Relaxed surfaces of NiAl (Pm-3m)

Miller indices refer to the conventional cell with roughly a = 2.9 Å. A slab's termination, or an adsorbate's site, needn't be the most stable one. Unless it was free, the lattice is the bulk crystal's, which may come from another functional.

A (110) slab with C added as an adsorbate (Al20CNi20), relaxed in RPBE with the first 24 atoms held:
41
Lattice="5.8322 4.124 0 -5.8322 4.124 0 0 0 22.228" pbc="T T F"
Al -1.458 2.062 5.669
Al 1.458 2.062 5.669
Al -1.458 6.186 5.669
Al 1.458 6.186 5.669
Ni 0 0 5.828
Ni -2.916 4.124 5.828
Ni 0 4.124 5.828
Ni 2.916 4.124 5.828
Ni -2.916 2.062 7.829
Ni 0 2.062 7.829
Ni 2.916 2.062 7.829
Al -4.374 4.124 7.788
Al -1.458 4.124 7.788
Al 1.458 4.124 7.788
Al 4.374 4.124 7.788
Ni 0 6.186 7.829
Ni 0 0 9.864
Al -1.458 2.062 9.864
Al 1.458 2.062 9.864
Ni -2.916 4.124 9.864
Ni 0 4.124 9.864
Ni 2.916 4.124 9.864
Al -1.458 6.186 9.864
Al 1.458 6.186 9.864
Ni -0.013 2.052 11.91
Ni 2.929 2.072 11.91
Al -4.342 4.124 11.901
Al -1.458 4.124 11.908
Al 1.426 4.124 11.901
Ni -0.013 6.196 11.91
Ni 2.929 6.176 11.91
Al 4.374 4.124 12.02
Ni -2.867 4.124 13.899
Ni -0.049 4.124 13.899
Ni -5.536 4.124 14.012
Ni 2.62 4.124 14.012
Al -1.458 2.053 14.102
Al 1.458 2.062 14.068
Al -1.458 6.195 14.102
Al 1.458 6.186 14.068
C 4.374 4.124 14.455

A (110) slab with CH3 added as an adsorbate (Al20CH3Ni20), relaxed in RPBE with the first 24 atoms held:
44
Lattice="5.8322 4.124 0 -5.8322 4.124 0 0 0 22.228" pbc="T T F"
Al -1.458 2.062 5.669
Al 1.458 2.062 5.669
Al -1.458 6.186 5.669
Al 1.458 6.186 5.669
Ni 0 0 5.828
Ni -2.916 4.124 5.828
Ni 0 4.124 5.828
Ni 2.916 4.124 5.828
Ni -2.916 2.062 7.829
Ni 0 2.062 7.829
Ni 2.916 2.062 7.829
Al -4.374 4.124 7.788
Al -1.458 4.124 7.788
Al 1.458 4.124 7.788
Al 4.374 4.124 7.788
Ni 0 6.186 7.829
Ni 0 0 9.864
Al -1.458 2.062 9.864
Al 1.458 2.062 9.864
Ni -2.916 4.124 9.864
Ni 0 4.124 9.864
Ni 2.916 4.124 9.864
Al -1.458 6.186 9.864
Al 1.458 6.186 9.864
Ni -2.907 2.063 11.86
Al -4.374 4.118 11.941
Al -1.458 4.124 11.907
Al 1.458 4.129 11.939
Al 4.374 4.124 11.907
Ni -0.009 6.186 11.86
Ni 0.04 2.062 11.984
Ni 2.876 2.062 11.984
Ni -2.887 4.113 13.859
Ni -0.027 4.131 13.859
Ni 2.943 4.131 13.859
Ni 5.804 4.113 13.859
Al -1.491 2.059 14.035
Al -1.425 6.183 14.035
Al 1.458 6.185 14.009
Al 1.458 2.057 14.405
C 1.458 2.081 16.45
H 1.458 1.055 16.841
H 0.566 2.606 16.817
H 2.35 2.606 16.817

A (110) slab with CH3 added as an adsorbate (Al20CH3Ni20), relaxed in RPBE with the first 24 atoms held:
44
Lattice="5.8322 4.124 0 -5.8322 4.124 0 0 0 22.228" pbc="T T F"
Al -1.458 2.062 5.669
Al 1.458 2.062 5.669
Al -1.458 6.186 5.669
Al 1.458 6.186 5.669
Ni 0 0 5.828
Ni -2.916 4.124 5.828
Ni 0 4.124 5.828
Ni 2.916 4.124 5.828
Ni -2.916 2.062 7.829
Ni 0 2.062 7.829
Ni 2.916 2.062 7.829
Al -4.374 4.124 7.788
Al -1.458 4.124 7.788
Al 1.458 4.124 7.788
Al 4.374 4.124 7.788
Ni 0 6.186 7.829
Ni 0 0 9.864
Al -1.458 2.062 9.864
Al 1.458 2.062 9.864
Ni -2.916 4.124 9.864
Ni 0 4.124 9.864
Ni 2.916 4.124 9.864
Al -1.458 6.186 9.864
Al 1.458 6.186 9.864
Ni 0.005 2.028 11.907
Al -4.374 4.089 11.925
Al 1.458 4.093 11.928
Ni 0.01 6.147 11.926
Ni 2.906 6.147 11.926
Ni -2.921 6.152 11.907
Al -1.487 4.09 11.957
Al 4.403 4.09 11.957
Ni -0.03 4.106 13.892
Ni 2.946 4.106 13.892
Al -1.43 2.022 14.019
Al 1.458 2.131 13.998
Ni -5.746 4.098 13.976
Ni -3.002 4.098 13.976
Al -1.486 6.146 14.019
Al 1.458 6.088 14.06
C -4.374 3.409 15.735
H -5.265 3.964 16.087
H -3.483 3.964 16.087
H 1.458 6.577 16.292
